Relaxed structures from a DFT study of acac adsorbed on Ru(10-15)

They can include metastable forms and reference structures, such as a clean host or a free molecule. Learned potentials proposed many of the starting structures, and made any amorphous part.

A slab (C5H7O2Ru80), relaxed in rev-vdW-DF2 with the first 40 atoms held:
94
Lattice="12.5651 0 0 -1.1695 10.7792 0 0 0 25" pbc="T T F"
Ru 6.883 0.747 6
Ru 6.591 3.442 6
Ru 6.299 6.136 6
Ru 6.006 8.831 6
Ru 0.308 0.034 6.134
Ru 0.016 2.728 6.134
Ru -0.276 5.423 6.134
Ru -0.569 8.118 6.134
Ru 4.544 1.856 6.803
Ru 4.252 4.551 6.803
Ru 3.96 7.246 6.803
Ru 3.667 9.941 6.803
Ru 10.535 1.143 6.937
Ru 10.242 3.838 6.937
Ru 9.95 6.533 6.937
Ru 9.657 9.227 6.937
Ru 2.498 0.271 7.607
Ru 2.205 2.966 7.607
Ru 1.913 5.661 7.607
Ru 1.621 8.355 7.607
Ru 8.196 2.252 7.741
Ru 7.903 4.947 7.741
Ru 7.611 7.642 7.741
Ru 7.318 10.337 7.741
Ru 0.159 1.381 8.411
Ru -0.134 4.075 8.411
Ru -0.426 6.77 8.411
Ru -0.718 9.465 8.411
Ru 6.149 0.667 8.544
Ru 5.857 3.362 8.544
Ru 5.564 6.057 8.544
Ru 5.272 8.752 8.544
Ru 10.385 2.49 9.214
Ru 10.092 5.185 9.214
Ru 9.8 7.88 9.214
Ru 9.508 10.574 9.214
Ru 3.81 1.777 9.348
Ru 3.518 4.471 9.348
Ru 3.225 7.166 9.348
Ru 2.933 9.861 9.348
Ru 8.346 0.902 10.008
Ru 8.057 3.599 10.006
Ru 7.764 6.296 10.005
Ru 7.474 8.991 10.011
Ru 1.763 0.192 10.125
Ru 1.474 2.885 10.117
Ru 1.18 5.581 10.113
Ru 0.891 8.281 10.113
Ru 6.004 2.015 10.794
Ru 5.711 4.708 10.792
Ru 5.42 7.405 10.793
Ru 5.128 10.102 10.795
Ru 11.689 3.982 10.942
Ru 11.402 6.701 10.938
Ru 11.964 1.299 10.956
Ru 11.091 9.377 10.956
Ru 3.928 0.427 11.642
Ru 3.635 3.117 11.648
Ru 3.349 5.815 11.644
Ru 3.052 8.515 11.646
Ru 9.635 2.401 11.714
Ru 9.338 5.1 11.709
Ru 9.053 7.79 11.726
Ru 8.757 10.492 11.732
Ru 1.555 1.537 12.338
Ru 1.322 4.219 12.311
Ru 1.054 6.954 12.302
Ru 0.692 9.615 12.328
Ru 7.55 0.82 12.471
Ru 7.255 3.516 12.468
Ru 6.966 6.21 12.467
Ru 6.672 8.902 12.471
Ru 11.641 5.336 13.111
Ru 11.322 8.017 13.145
Ru 11.01 10.727 13.106
Ru 5.323 1.94 13.229
Ru 11.894 2.709 13.153
Ru 5.033 4.638 13.228
Ru 4.74 7.331 13.23
Ru 4.446 10.024 13.23
H 8.841 4.215 14.845
O 11.261 3.125 14.983
C 10.967 4.45 15.039
O 11.105 7.563 15.142
C -0.47 5.333 15.261
C -0.435 6.766 15.326
H 9.355 5.849 15.384
H 0.478 4.839 15.493
C 9.562 4.775 15.46
H 1.732 6.82 15.548
H 0.935 8.428 15.482
C 0.84 7.394 15.838
H 9.432 4.456 16.51
H 0.786 7.408 16.941

A slab (C5H7O2Ru80), relaxed in rev-vdW-DF2 with the first 40 atoms held:
94
Lattice="12.5651 0 0 -1.1695 10.7792 0 0 0 25" pbc="T T F"
Ru 6.883 0.747 6
Ru 6.591 3.442 6
Ru 6.299 6.136 6
Ru 6.006 8.831 6
Ru 0.308 0.034 6.134
Ru 0.016 2.728 6.134
Ru -0.276 5.423 6.134
Ru -0.569 8.118 6.134
Ru 4.544 1.856 6.803
Ru 4.252 4.551 6.803
Ru 3.96 7.246 6.803
Ru 3.667 9.941 6.803
Ru 10.535 1.143 6.937
Ru 10.242 3.838 6.937
Ru 9.95 6.533 6.937
Ru 9.657 9.227 6.937
Ru 2.498 0.271 7.607
Ru 2.205 2.966 7.607
Ru 1.913 5.661 7.607
Ru 1.621 8.355 7.607
Ru 8.196 2.252 7.741
Ru 7.903 4.947 7.741
Ru 7.611 7.642 7.741
Ru 7.318 10.337 7.741
Ru 0.159 1.381 8.411
Ru -0.134 4.075 8.411
Ru -0.426 6.77 8.411
Ru -0.718 9.465 8.411
Ru 6.149 0.667 8.544
Ru 5.857 3.362 8.544
Ru 5.564 6.057 8.544
Ru 5.272 8.752 8.544
Ru 10.385 2.49 9.214
Ru 10.092 5.185 9.214
Ru 9.8 7.88 9.214
Ru 9.508 10.574 9.214
Ru 3.81 1.777 9.348
Ru 3.518 4.471 9.348
Ru 3.225 7.166 9.348
Ru 2.933 9.861 9.348
Ru 8.351 0.906 10.011
Ru 8.054 3.596 10.008
Ru 7.764 6.294 10.006
Ru 7.472 8.991 10.005
Ru 1.768 0.196 10.113
Ru 1.471 2.887 10.125
Ru 1.182 5.579 10.117
Ru 0.887 8.276 10.113
Ru 6.005 2.017 10.795
Ru 5.712 4.71 10.794
Ru 5.419 7.403 10.792
Ru 5.128 10.1 10.793
Ru 11.397 6.677 10.942
Ru 11.11 9.395 10.938
Ru 11.968 1.293 10.956
Ru 11.671 3.994 10.957
Ru 3.929 0.431 11.646
Ru 3.635 3.122 11.642
Ru 3.342 5.812 11.647
Ru 3.056 8.509 11.644
Ru 9.633 2.408 11.731
Ru 9.343 5.096 11.714
Ru 9.046 7.795 11.709
Ru 8.76 10.484 11.726
Ru 1.569 1.531 12.328
Ru 1.263 4.231 12.338
Ru 1.029 6.914 12.311
Ru 0.761 9.649 12.302
Ru 7.549 0.818 12.471
Ru 7.257 3.515 12.471
Ru 6.963 6.211 12.468
Ru 6.674 8.905 12.467
Ru 11.887 2.643 13.106
Ru 11.348 8.03 13.112
Ru 11.028 10.711 13.144
Ru 5.322 1.939 13.23
Ru 5.03 4.635 13.229
Ru 11.602 5.404 13.153
Ru 4.74 7.332 13.228
Ru 4.447 10.026 13.23
H 8.549 6.901 14.844
O 10.971 5.817 14.983
C 10.674 7.142 15.04
O 10.808 10.257 15.141
C -0.765 8.027 15.262
C -0.731 9.461 15.325
H 9.058 8.537 15.386
H 1.804 0.346 15.483
H 0.184 7.535 15.494
C 9.268 7.462 15.461
H 1.436 9.52 15.54
C 0.544 10.09 15.835
H 9.138 7.141 16.51
H 0.494 10.099 16.938

A slab (C5H7O2Ru80), relaxed in rev-vdW-DF2 with the first 40 atoms held:
94
Lattice="12.5651 0 0 -1.1695 10.7792 0 0 0 25" pbc="T T F"
Ru 6.883 0.747 6
Ru 6.591 3.442 6
Ru 6.299 6.136 6
Ru 6.006 8.831 6
Ru 0.308 0.034 6.134
Ru 0.016 2.728 6.134
Ru -0.276 5.423 6.134
Ru -0.569 8.118 6.134
Ru 4.544 1.856 6.803
Ru 4.252 4.551 6.803
Ru 3.96 7.246 6.803
Ru 3.667 9.941 6.803
Ru 10.535 1.143 6.937
Ru 10.242 3.838 6.937
Ru 9.95 6.533 6.937
Ru 9.657 9.227 6.937
Ru 2.498 0.271 7.607
Ru 2.205 2.966 7.607
Ru 1.913 5.661 7.607
Ru 1.621 8.355 7.607
Ru 8.196 2.252 7.741
Ru 7.903 4.947 7.741
Ru 7.611 7.642 7.741
Ru 7.318 10.337 7.741
Ru 0.159 1.381 8.411
Ru -0.134 4.075 8.411
Ru -0.426 6.77 8.411
Ru -0.718 9.465 8.411
Ru 6.149 0.667 8.544
Ru 5.857 3.362 8.544
Ru 5.564 6.057 8.544
Ru 5.272 8.752 8.544
Ru 10.385 2.49 9.214
Ru 10.092 5.185 9.214
Ru 9.8 7.88 9.214
Ru 9.508 10.574 9.214
Ru 3.81 1.777 9.348
Ru 3.518 4.471 9.348
Ru 3.225 7.166 9.348
Ru 2.933 9.861 9.348
Ru 8.345 0.91 10.008
Ru 8.058 3.602 10.011
Ru 7.764 6.294 10.004
Ru 7.472 8.992 10.006
Ru 1.766 0.193 10.117
Ru 1.471 2.883 10.125
Ru 1.184 5.576 10.113
Ru 0.888 8.274 10.113
Ru 6.006 2.017 10.793
Ru 5.712 4.709 10.794
Ru 5.42 7.404 10.792
Ru 5.125 10.102 10.794
Ru 11.404 6.68 10.938
Ru 11.102 9.398 10.942
Ru 11.965 1.296 10.955
Ru 11.673 3.999 10.956
Ru 3.926 0.429 11.648
Ru 3.636 3.121 11.642
Ru 3.345 5.81 11.646
Ru 3.056 8.514 11.643
Ru 9.633 2.41 11.732
Ru 9.343 5.113 11.726
Ru 9.046 7.8 11.71
Ru 8.757 10.5 11.714
Ru 1.556 1.524 12.338
Ru 1.277 4.228 12.327
Ru 1.057 6.905 12.303
Ru 0.735 9.636 12.31
Ru 7.549 0.82 12.47
Ru 7.258 3.517 12.473
Ru 6.965 6.21 12.467
Ru 6.67 8.905 12.467
Ru 11.884 2.663 13.105
Ru 11.609 5.377 13.144
Ru 11.345 8.065 13.112
Ru 5.321 1.943 13.228
Ru 5.032 4.638 13.231
Ru 4.741 7.331 13.228
Ru 4.446 10.027 13.231
Ru 11.029 10.684 13.154
H 8.366 8.566 14.843
C 10.493 8.784 15.038
O 10.5 10.142 14.983
O 11.289 5.772 15.139
C -0.444 6.768 15.329
C -0.782 8.161 15.263
H 9.214 7.075 15.381
H 1.24 5.429 15.5
C 9.189 8.169 15.458
H 0.039 8.845 15.497
H 1.686 7.167 15.551
C 0.933 6.424 15.846
H 8.995 8.452 16.509
H 0.882 6.409 16.949

A slab (C5H7O2Ru80), relaxed in rev-vdW-DF2 with the first 40 atoms held:
94
Lattice="12.5651 0 0 -1.1695 10.7792 0 0 0 25" pbc="T T F"
Ru 6.883 0.747 6
Ru 6.591 3.442 6
Ru 6.299 6.136 6
Ru 6.006 8.831 6
Ru 0.308 0.034 6.134
Ru 0.016 2.728 6.134
Ru -0.276 5.423 6.134
Ru -0.569 8.118 6.134
Ru 4.544 1.856 6.803
Ru 4.252 4.551 6.803
Ru 3.96 7.246 6.803
Ru 3.667 9.941 6.803
Ru 10.535 1.143 6.937
Ru 10.242 3.838 6.937
Ru 9.95 6.533 6.937
Ru 9.657 9.227 6.937
Ru 2.498 0.271 7.607
Ru 2.205 2.966 7.607
Ru 1.913 5.661 7.607
Ru 1.621 8.355 7.607
Ru 8.196 2.252 7.741
Ru 7.903 4.947 7.741
Ru 7.611 7.642 7.741
Ru 7.318 10.337 7.741
Ru 0.159 1.381 8.411
Ru -0.134 4.075 8.411
Ru -0.426 6.77 8.411
Ru -0.718 9.465 8.411
Ru 6.149 0.667 8.544
Ru 5.857 3.362 8.544
Ru 5.564 6.057 8.544
Ru 5.272 8.752 8.544
Ru 10.385 2.49 9.214
Ru 10.092 5.185 9.214
Ru 9.8 7.88 9.214
Ru 9.508 10.574 9.214
Ru 3.81 1.777 9.348
Ru 3.518 4.471 9.348
Ru 3.225 7.166 9.348
Ru 2.933 9.861 9.348
Ru 8.348 0.901 10.007
Ru 8.054 3.602 10.005
Ru 7.763 6.298 10.009
Ru 7.475 8.991 10.013
Ru 1.767 0.189 10.112
Ru 1.472 2.89 10.119
Ru 1.183 5.581 10.117
Ru 0.888 8.279 10.123
Ru 6.006 2.015 10.794
Ru 5.711 4.711 10.792
Ru 5.421 7.407 10.795
Ru 5.129 10.1 10.795
Ru 11.98 1.294 10.94
Ru 11.688 4.011 10.92
Ru 11.386 6.683 10.956
Ru 11.086 9.382 10.954
Ru 3.931 0.423 11.647
Ru 3.634 3.121 11.647
Ru 3.049 8.509 11.644
Ru 9.614 2.406 11.706
Ru 9.346 5.106 11.712
Ru 3.337 5.813 11.652
Ru 9.053 7.795 11.733
Ru 8.77 10.499 11.736
Ru 1.615 1.527 12.3
Ru 1.307 4.238 12.312
Ru 0.998 6.935 12.325
Ru 0.694 9.621 12.325
Ru 7.549 0.821 12.473
Ru 7.255 3.515 12.468
Ru 6.962 6.21 12.47
Ru 6.675 8.905 12.473
Ru 11.832 2.639 13.101
Ru 11.604 5.304 13.146
Ru 11.318 8.036 13.107
Ru 12.218 0.009 13.168
Ru 5.326 1.942 13.229
Ru 5.03 4.636 13.23
Ru 4.736 7.33 13.229
Ru 4.447 10.024 13.23
H 8.693 3.708 15.048
O 12.272 0.518 15.091
H 9.215 5.422 15.129
C -0.201 1.872 15.161
H 10.218 1.953 15.208
C 11.112 2.584 15.157
C 10.844 4.002 15.181
O 11.753 4.952 15.176
H 1.949 1.959 15.268
C 9.423 4.406 15.487
H 1.119 3.499 15.682
C 1.071 2.406 15.759
H 9.295 4.388 16.584
H 1.099 2.121 16.826

A slab (C5H7O2Ru80), relaxed in rev-vdW-DF2 with the first 40 atoms held:
94
Lattice="12.5651 0 0 -1.1695 10.7792 0 0 0 25" pbc="T T F"
Ru 6.883 0.747 6
Ru 6.591 3.442 6
Ru 6.299 6.136 6
Ru 6.006 8.831 6
Ru 0.308 0.034 6.134
Ru 0.016 2.728 6.134
Ru -0.276 5.423 6.134
Ru -0.569 8.118 6.134
Ru 4.544 1.856 6.803
Ru 4.252 4.551 6.803
Ru 3.96 7.246 6.803
Ru 3.667 9.941 6.803
Ru 10.535 1.143 6.937
Ru 10.242 3.838 6.937
Ru 9.95 6.533 6.937
Ru 9.657 9.227 6.937
Ru 2.498 0.271 7.607
Ru 2.205 2.966 7.607
Ru 1.913 5.661 7.607
Ru 1.621 8.355 7.607
Ru 8.196 2.252 7.741
Ru 7.903 4.947 7.741
Ru 7.611 7.642 7.741
Ru 7.318 10.337 7.741
Ru 0.159 1.381 8.411
Ru -0.134 4.075 8.411
Ru -0.426 6.77 8.411
Ru -0.718 9.465 8.411
Ru 6.149 0.667 8.544
Ru 5.857 3.362 8.544
Ru 5.564 6.057 8.544
Ru 5.272 8.752 8.544
Ru 10.385 2.49 9.214
Ru 10.092 5.185 9.214
Ru 9.8 7.88 9.214
Ru 9.508 10.574 9.214
Ru 3.81 1.777 9.348
Ru 3.518 4.471 9.348
Ru 3.225 7.166 9.348
Ru 2.933 9.861 9.348
Ru 8.349 0.906 10.011
Ru 8.058 3.6 10.011
Ru 7.764 6.298 10.009
Ru 7.472 8.989 10.009
Ru 1.767 0.19 10.115
Ru 1.476 2.886 10.113
Ru 1.181 5.581 10.115
Ru 0.886 8.275 10.12
Ru 6.001 2.015 10.796
Ru 5.709 4.71 10.794
Ru 5.418 7.406 10.793
Ru 5.125 10.099 10.795
Ru 11.387 6.682 10.943
Ru 11.093 9.39 10.943
Ru 11.977 1.301 10.954
Ru 11.685 3.993 10.954
Ru 3.929 0.423 11.645
Ru 3.344 5.819 11.646
Ru 3.053 8.511 11.644
Ru 9.633 2.408 11.708
Ru 3.633 3.12 11.652
Ru 9.335 5.105 11.721
Ru 9.041 7.798 11.739
Ru 8.751 10.489 11.723
Ru 1.601 1.54 12.315
Ru 1.309 4.226 12.315
Ru 0.981 6.912 12.328
Ru 0.687 9.625 12.327
Ru 7.547 0.82 12.473
Ru 7.253 3.515 12.472
Ru 6.966 6.209 12.471
Ru 6.674 8.905 12.472
Ru 11.603 5.365 13.118
Ru 11.302 8.043 13.088
Ru 11.022 10.724 13.117
Ru 5.326 1.942 13.231
Ru 11.914 2.656 13.152
Ru 5.033 4.637 13.231
Ru 4.738 7.331 13.229
Ru 4.448 10.025 13.23
O 11.503 1.196 14.729
O 11.195 3.994 14.727
H 8.853 5.3 15.147
H 8.328 10.193 15.154
C 10.498 1.237 15.557
C 10.223 3.736 15.555
C 9.9 2.436 15.969
C 9.43 4.916 16.011
C 8.812 10.693 16.016
H 10.105 5.725 16.328
H 9.647 10.049 16.33
H 9.07 2.345 16.669
H 9.252 0.011 16.828
H 8.736 4.663 16.821

A slab (C5H7O2Ru80), relaxed in rev-vdW-DF2 with the first 40 atoms held:
94
Lattice="12.5651 0 0 -1.1695 10.7792 0 0 0 25" pbc="T T F"
Ru 6.883 0.747 6
Ru 6.591 3.442 6
Ru 6.299 6.136 6
Ru 6.006 8.831 6
Ru 0.308 0.034 6.134
Ru 0.016 2.728 6.134
Ru -0.276 5.423 6.134
Ru -0.569 8.118 6.134
Ru 4.544 1.856 6.803
Ru 4.252 4.551 6.803
Ru 3.96 7.246 6.803
Ru 3.667 9.941 6.803
Ru 10.535 1.143 6.937
Ru 10.242 3.838 6.937
Ru 9.95 6.533 6.937
Ru 9.657 9.227 6.937
Ru 2.498 0.271 7.607
Ru 2.205 2.966 7.607
Ru 1.913 5.661 7.607
Ru 1.621 8.355 7.607
Ru 8.196 2.252 7.741
Ru 7.903 4.947 7.741
Ru 7.611 7.642 7.741
Ru 7.318 10.337 7.741
Ru 0.159 1.381 8.411
Ru -0.134 4.075 8.411
Ru -0.426 6.77 8.411
Ru -0.718 9.465 8.411
Ru 6.149 0.667 8.544
Ru 5.857 3.362 8.544
Ru 5.564 6.057 8.544
Ru 5.272 8.752 8.544
Ru 10.385 2.49 9.214
Ru 10.092 5.185 9.214
Ru 9.8 7.88 9.214
Ru 9.508 10.574 9.214
Ru 3.81 1.777 9.348
Ru 3.518 4.471 9.348
Ru 3.225 7.166 9.348
Ru 2.933 9.861 9.348
Ru 8.351 0.907 10.011
Ru 8.057 3.6 10.004
Ru 7.764 6.297 10.007
Ru 7.468 8.995 10.008
Ru 1.764 0.188 10.125
Ru 1.477 2.881 10.113
Ru 1.18 5.579 10.113
Ru 0.889 8.277 10.117
Ru 6.004 2.014 10.794
Ru 5.712 4.71 10.792
Ru 5.418 7.407 10.794
Ru 5.129 10.101 10.793
Ru 11.696 3.986 10.938
Ru 11.394 6.703 10.942
Ru 11.966 1.304 10.956
Ru 11.088 9.381 10.955
Ru 3.928 0.426 11.642
Ru 3.638 3.115 11.646
Ru 3.349 5.819 11.643
Ru 3.049 8.513 11.648
Ru 9.636 2.418 11.726
Ru 9.338 5.105 11.71
Ru 9.049 7.805 11.714
Ru 8.756 10.494 11.733
Ru 1.569 1.533 12.327
Ru 1.35 4.21 12.303
Ru 1.028 6.941 12.31
Ru 0.679 9.608 12.338
Ru 7.55 0.822 12.473
Ru 7.258 3.515 12.467
Ru 6.963 6.211 12.467
Ru 6.672 8.905 12.47
Ru 11.902 2.682 13.144
Ru 11.639 5.37 13.112
Ru 11.007 10.747 13.105
Ru 5.325 1.944 13.231
Ru 5.033 4.636 13.228
Ru 4.739 7.332 13.231
Ru 11.322 7.989 13.154
Ru 4.444 10.027 13.228
H 8.665 5.869 14.853
C 10.792 6.089 15.04
O 10.797 7.447 14.984
O 11.592 3.079 15.141
C -0.141 4.075 15.326
C -0.481 5.468 15.262
H 9.515 4.379 15.385
H 1.55 2.743 15.481
C 9.49 5.473 15.464
H 0.339 6.153 15.493
H 1.987 4.482 15.551
C 1.238 3.732 15.838
H 9.3 5.754 16.516
H 1.187 3.704 16.941
